Relaxed point defects in HfZrN2 (R-3m)

Each is one defect in a periodic cell, named by the atoms that it adds and removes. Nearby atoms may have rearranged, and its site needn't be the most stable one. Unless it was free, the lattice is the bulk crystal's, which may come from another functional.

One interstitial He atom (HeHf13N26Zr13), relaxed in r2SCAN with the lattice free:
53
Lattice="-4.8302 -4.6479 5.3192 -6.4403 1.8592 -5.3192 -9.6605 -9.2958 -5.3192" pbc="T T T"
N -14.488 -6.517 -9.379
Zr -14.495 -8.379 -7.983
Zr -12.87 -5.592 -7.971
N -17.723 -10.237 -6.585
N -12.886 -7.436 -6.582
N -11.269 -4.629 -6.585
N -9.668 -1.865 -6.579
Hf -12.877 -9.296 -5.423
Hf -16.101 -9.294 -5.333
Hf -14.503 -6.505 -5.344
Hf -11.263 -6.505 -5.333
Hf -9.657 -3.724 -5.316
Hf -8.046 -0.934 -5.333
N -16.096 -11.16 -4.087
N -14.529 -8.338 -4.081
N -11.221 -8.344 -4.081
N -12.882 -5.576 -4.087
N -9.66 -5.576 -4.054
N -8.043 -2.787 -4.054
N -6.432 0.003 -4.087
He -12.877 -9.296 -3.252
Zr -9.649 -7.434 -2.662
Zr -11.282 -4.647 -2.652
Zr -8.047 -4.648 -2.662
Zr -4.833 -4.643 -2.662
Zr -9.658 -1.868 -2.662
Zr -6.428 -1.847 -2.652
Zr -14.602 -10.292 -2.631
Zr -11.152 -10.292 -2.631
Zr -12.877 -7.305 -2.631
N -14.476 -12.092 -1.26
N -9.656 -9.283 -1.26
N -11.249 -6.515 -1.266
N -8.05 -6.497 -1.271
N -9.646 -3.721 -1.271
N -6.443 -3.727 -1.271
N -4.823 -0.938 -1.263
N -12.877 -9.296 -1.2
Hf -12.872 -11.153 0.003
Hf -11.272 -8.363 0.003
Hf -9.671 -5.574 -0.014
Hf -6.432 -5.592 -0.014
Hf -8.036 -2.778 -0.014
Hf -4.82 -2.804 -0.025
N -8.047 -4.648 1.242
N -3.22 -1.91 1.238
N -11.267 -10.23 1.265
N -9.648 -7.433 1.26
N -4.835 -4.642 1.26
Zr -8.031 -6.508 2.656
Zr -6.443 -3.705 2.656
N -6.431 -5.571 4.056
Hf -4.816 -4.635 5.294
